Relaxed structures: I-42m Zr3GeO8(001) on I41/a HfGeO4(001)

1 cell of Zr3GeO8(001) on 1 of HfGeO4(001), with [100] along [100]; the film is strained by −3.3% and −3.3% in the plane and +2.6% along its normal. The learned potential PET-MAD placed the film on the substrate, for up to three pairs of terminations. DFT then relaxed up to 6 Å on each side of the interface, with the rest of the substrate held and the rest of the film rigid, and the same atoms of each slab alone.

The interface (11 Ge, 7 Hf, 60 O and 12 Zr atoms), relaxed in r2SCAN+rVV10:
90
Lattice="4.8456 0 0 0 4.8456 0 0 0 53.76" pbc="T T F"
O 1.048 1.24 7.396
O 3.796 3.604 7.397
Ge 0 4.843 8.116
Hf 2.422 2.421 8.372
O 3.603 0.878 9.066
O 1.244 3.966 9.065
O 1.32 1.579 10.088
O 3.525 3.266 10.088
Ge 0 2.422 10.904
Hf 2.423 4.844 10.9
O 4.005 1.115 11.755
O 0.842 3.731 11.755
O 1.584 1.122 12.669
O 3.261 3.724 12.669
Hf 0 0 13.532
Ge 2.423 2.423 13.532
O 3.724 1.584 14.396
O 1.122 3.261 14.396
O 1.122 0.839 15.282
O 3.724 4.007 15.282
Ge 2.423 0 16.146
Hf 0 2.423 16.146
O 3.261 1.301 17.009
O 1.584 3.545 17.009
O 0.839 1.301 17.895
O 4.007 3.545 17.895
Ge 0 0 18.759
Hf 2.423 2.423 18.759
O 3.546 0.834 19.622
O 1.298 4.01 19.622
O 1.291 1.584 20.51
O 3.553 3.26 20.51
Ge 4.844 2.42 21.384
Hf 2.421 4.844 21.372
O 3.991 1.131 22.249
O 0.852 3.71 22.25
O 1.548 1.147 23.105
O 3.292 3.693 23.106
Ge 2.42 2.42 23.963
Hf 4.844 4.842 23.997
O 3.559 1.466 24.905
O 1.286 3.373 24.91
O 0.981 0.914 25.697
O 3.862 3.923 25.7
Zr 4.834 2.411 26.621
Zr 2.411 4.829 26.719
O 3.39 1.456 27.644
O 1.443 3.351 27.645
O 1.05 1.008 28.404
O 3.784 3.797 28.404
Zr 2.417 2.402 29.35
Ge 4.84 4.825 29.354
O 3.8 1.025 30.303
O 1.034 3.779 30.303
O 1.454 1.438 31.052
O 3.38 3.365 31.051
Zr 4.838 2.4 32.03
Zr 2.415 4.823 32.031
O 3.88 0.938 33.012
O 0.95 3.862 33.012
O 1.384 1.349 33.756
O 3.445 3.45 33.755
Ge 2.415 2.399 34.713
Zr 4.838 4.821 34.712
O 3.464 1.367 35.67
O 1.363 3.427 35.671
O 0.95 0.931 36.414
O 3.875 3.861 36.413
Zr 4.838 2.4 37.395
Zr 2.415 4.823 37.395
O 3.373 1.439 38.377
O 1.457 3.36 38.377
O 1.022 1.027 39.12
O 3.807 3.772 39.12
Zr 2.415 2.398 40.077
Ge 4.838 4.822 40.077
O 3.785 1.004 41.036
O 1.041 3.789 41.035
O 1.456 1.444 41.796
O 3.373 3.349 41.798
Zr 4.839 2.4 42.768
Zr 2.417 4.822 42.762
O 3.892 0.923 43.705
O 0.944 3.873 43.705
O 1.377 1.354 44.622
O 3.46 3.442 44.622
Zr 4.841 4.82 45.403
Ge 2.418 2.398 45.621
O 3.553 1.268 46.379
O 1.285 3.532 46.378

The strained slab of I-42m Zr3GeO8(001) alone (4 Ge, 32 O and 12 Zr atoms), relaxed in r2SCAN+rVV10:
48
Lattice="4.8456 0 0 0 4.8456 0 0 0 34.56" pbc="T T F"
O 1.105 1.09 6.924
O 3.72 3.704 6.924
Zr 4.835 2.397 7.922
Zr 2.412 4.82 7.92
O 3.392 1.416 8.867
O 1.434 3.375 8.867
O 1.039 1.022 9.682
O 3.788 3.768 9.682
Zr 2.414 2.395 10.604
Ge 4.837 4.817 10.617
O 3.788 1.018 11.557
O 1.039 3.771 11.557
O 1.45 1.432 12.316
O 3.378 3.357 12.316
Zr 4.837 2.394 13.292
Zr 2.414 4.817 13.293
O 3.879 0.932 14.274
O 0.949 3.856 14.274
O 1.383 1.343 15.018
O 3.444 3.444 15.018
Ge 2.414 2.393 15.975
Zr 4.837 4.815 15.975
O 3.463 1.361 16.933
O 1.362 3.421 16.933
O 0.949 0.925 17.676
O 3.874 3.856 17.675
Zr 4.837 2.394 18.657
Zr 2.414 4.817 18.657
O 3.372 1.433 19.638
O 1.456 3.355 19.639
O 1.021 1.021 20.382
O 3.806 3.766 20.382
Zr 2.414 2.393 21.339
Ge 4.837 4.816 21.339
O 3.784 0.999 22.298
O 1.04 3.784 22.297
O 1.455 1.438 23.058
O 3.372 3.343 23.06
Zr 4.838 2.394 24.03
Zr 2.416 4.816 24.024
O 3.891 0.917 24.967
O 0.943 3.867 24.967
O 1.376 1.348 25.884
O 3.459 3.437 25.884
Zr 4.84 4.815 26.665
Ge 2.417 2.393 26.883
O 3.552 1.262 27.641
O 1.284 3.527 27.64

The interface (11 Ge, 7 Hf, 60 O and 12 Zr atoms), relaxed in r2SCAN+rVV10:
90
Lattice="4.8456 0 0 0 4.8456 0 0 0 53.76" pbc="T T F"
O 1.048 1.24 7.373
O 3.796 3.604 7.373
Ge 0 4.843 8.092
Hf 2.422 2.421 8.349
O 3.603 0.878 9.043
O 1.244 3.966 9.042
O 1.32 1.579 10.065
O 3.525 3.266 10.065
Ge 0 2.422 10.881
Hf 2.423 4.844 10.877
O 4.005 1.115 11.732
O 0.842 3.731 11.731
O 1.584 1.122 12.646
O 3.261 3.724 12.646
Hf 0 0 13.509
Ge 2.423 2.423 13.509
O 3.724 1.584 14.373
O 1.122 3.261 14.373
O 1.122 0.839 15.259
O 3.724 4.007 15.259
Ge 2.423 0 16.122
Hf 0 2.423 16.122
O 3.261 1.301 16.986
O 1.584 3.545 16.986
O 0.839 1.301 17.872
O 4.007 3.545 17.872
Ge 0 0 18.736
Hf 2.423 2.423 18.736
O 3.547 0.835 19.598
O 1.299 4.011 19.598
O 1.297 1.587 20.492
O 3.546 3.258 20.492
Hf 2.422 0 21.353
Ge 4.845 2.423 21.355
O 4.008 1.124 22.218
O 0.835 3.724 22.216
O 1.581 1.132 23.104
O 3.262 3.716 23.105
Hf 4.843 0.001 23.969
Ge 2.42 2.424 23.975
O 3.704 1.568 24.844
O 1.133 3.28 24.84
O 1.151 0.867 25.706
O 3.692 3.983 25.708
Ge 2.421 0.004 26.573
Zr 4.842 2.424 26.605
O 3.368 1.133 27.533
O 1.479 3.707 27.518
O 0.917 1.435 28.317
O 3.925 3.41 28.328
Zr 2.401 2.444 29.238
Zr 4.816 0.022 29.349
O 3.345 1 30.273
O 1.453 3.889 30.265
O 0.997 1.383 31.027
O 3.796 3.507 31.03
Zr 2.396 0.021 31.976
Ge 4.819 2.443 31.976
O 3.766 1.415 32.934
O 1.022 3.475 32.934
O 1.433 0.98 33.676
O 3.354 3.911 33.677
Zr 4.819 0.019 34.658
Zr 2.396 2.442 34.658
O 3.86 1.481 35.64
O 0.931 3.402 35.64
O 1.365 1.07 36.383
O 3.426 3.814 36.383
Ge 2.396 0.02 37.34
Zr 4.819 2.443 37.34
O 3.444 1.052 38.298
O 1.343 3.837 38.299
O 0.931 1.488 39.042
O 3.856 3.403 39.04
Zr 4.819 0.019 40.023
Zr 2.396 2.442 40.022
O 3.353 0.98 41.004
O 1.438 3.904 41.005
O 1.017 1.393 41.758
O 3.774 3.493 41.757
Zr 2.396 0.021 42.71
Ge 4.819 2.444 42.697
O 3.77 1.398 43.636
O 1.025 3.488 43.635
O 1.418 0.999 44.447
O 3.379 3.889 44.446
Zr 4.821 0.021 45.392
Zr 2.398 2.443 45.387
O 3.691 1.316 46.401
O 1.095 3.562 46.399

The strained slab of I-42m Zr3GeO8(001) alone (4 Ge, 32 O and 12 Zr atoms), relaxed in r2SCAN+rVV10:
48
Lattice="4.8456 0 0 0 4.8456 0 0 0 34.56" pbc="T T F"
O 1.374 1.043 6.917
O 3.648 3.623 6.924
Ge 2.508 4.759 7.664
Zr 0.084 2.335 7.894
O 3.556 0.941 8.673
O 1.486 3.702 8.67
O 1.029 1.386 9.581
O 3.991 3.279 9.628
Zr 4.806 0.014 10.539
Zr 2.408 2.458 10.527
O 3.352 0.981 11.498
O 1.441 3.902 11.497
O 1.004 1.396 12.271
O 3.775 3.498 12.281
Zr 2.391 0.023 13.219
Ge 4.813 2.445 13.219
O 3.761 1.417 14.178
O 1.016 3.478 14.177
O 1.427 0.983 14.919
O 3.348 3.913 14.92
Zr 4.813 0.021 15.901
Zr 2.391 2.444 15.901
O 3.855 1.484 16.883
O 0.925 3.405 16.883
O 1.359 1.072 17.626
O 3.42 3.817 17.626
Ge 2.39 0.023 18.583
Zr 4.813 2.446 18.583
O 3.439 1.055 19.541
O 1.338 3.84 19.542
O 0.926 1.49 20.285
O 3.85 3.406 20.283
Zr 4.813 0.022 21.266
Zr 2.39 2.444 21.265
O 3.348 0.982 22.247
O 1.432 3.907 22.248
O 1.012 1.396 23.001
O 3.768 3.496 23
Ge 4.814 2.447 23.94
Zr 2.391 0.024 23.953
O 3.765 1.401 24.879
O 1.02 3.49 24.878
O 1.412 1.002 25.69
O 3.374 3.891 25.689
Zr 4.816 0.024 26.635
Zr 2.393 2.446 26.63
O 3.686 1.319 27.645
O 1.09 3.565 27.642
